Relaxed structures: CaI2 on In2Se3-oct

In the stack, the two sheets are strained by up to about 3% to share a cell.

The stack (Ca7I14In18Se27), relaxed in r2SCAN+rVV10:
66
Lattice="11.9784 0 0 -5.9892 10.3736 0 0 0 27.9859" pbc="T T F"
Se 0 0 6.977
Se 3.991 0 6.975
Se 7.986 0.001 6.975
Se -1.996 3.456 6.975
Se 1.997 3.457 6.974
Se 5.989 3.458 6.973
Se -0.001 6.916 6.975
Se 3.994 6.917 6.975
Se 7.984 6.916 6.974
In 0.002 2.304 8.237
In 3.994 2.305 8.237
In 7.985 2.306 8.237
In -1.998 5.762 8.234
In 1.997 5.763 8.234
In 5.988 5.762 8.237
In -3.994 9.22 8.237
In 0 9.222 8.235
In 3.993 9.223 8.237
Se 0.001 2.302 10.745
Se 3.995 2.304 10.746
Se 7.984 2.306 10.747
Se -1.999 5.763 10.741
Se 1.998 5.763 10.74
Se 5.988 5.762 10.746
Se -3.995 9.221 10.747
Se 0 9.223 10.743
Se 3.995 9.223 10.746
In 9.983 1.147 12.44
In 1.995 1.152 12.44
In 5.986 1.153 12.444
In 0.001 4.607 12.423
In 3.998 4.614 12.437
In 7.987 4.607 12.441
In -2.003 8.07 12.43
In 1.997 8.072 12.428
In 5.991 8.071 12.441
Se -0.006 6.913 13.741
Se 0.003 0.001 13.781
Se 7.978 0 13.775
Se -1.985 3.451 13.766
Se 2.006 3.468 13.76
Se 5.991 3.459 13.782
Se 3.987 6.927 13.769
Se 7.985 6.907 13.773
Se -2.002 10.369 13.777
I 5.449 1.16 17.446
I 3.738 10.047 17.449
I 1.154 2.631 17.464
I 8.855 4.131 17.46
I 4.592 5.592 17.456
I 0.317 7.089 17.491
I -3.967 8.577 17.45
Ca 0.308 0.168 19.205
Ca 8.01 1.652 19.203
Ca 3.733 3.132 19.204
Ca -0.546 4.614 19.209
Ca 7.154 6.098 19.205
Ca 2.881 7.581 19.207
Ca -1.403 9.067 19.206
I 2.878 0.664 20.97
I 10.575 2.146 20.969
I 6.299 3.627 20.97
I 2.023 5.108 20.969
I -2.258 6.592 20.969
I 5.444 8.073 20.969
I 1.166 9.558 20.969
